Relaxed crystal structures

HoFeB4 (Pbam), relaxed in r2SCAN:
{"group": "Pbam", "cell": {"a": 5.872, "b": 11.362, "c": 3.398}, "sites": [["Ho", "4g", 0.1269, 0.1499, 0], ["Fe", "4g", 0.1281, 0.4151, 0], ["B", "4h", 0.0229, 0.6912, 0.5], ["B", "4h", 0.1126, 0.5467, 0.5], ["B", "4h", 0.1389, 0.9678, 0.5], ["B", "4h", 0.2184, 0.8163, 0.5]]}

HoFe2Al (Pmma), relaxed in r2SCAN:
{"group": "Pmma", "cell": {"a": 4.988, "b": 3.964, "c": 6.877}, "sites": [["Ho", "2e", 0.25, 0, 0.3125], ["Fe", "2b", 0, 0.5, 0], ["Fe", "2e", 0.25, 0, 0.9036], ["Al", "2f", 0.25, 0.5, 0.668]]}

HoFe2Al (R-3m), relaxed in r2SCAN:
{"group": "R-3m", "cell": {"a": 5.193, "c": 24.908}, "sites": [["Ho", "3a", 0, 0, 0], ["Ho", "6c", 0, 0, 0.1409], ["Al", "3b", 0, 0, 0.5], ["Al", "6c", 0, 0, 0.3331], ["Fe", "18h", 0.5019, 0.4981, 0.0825]]}
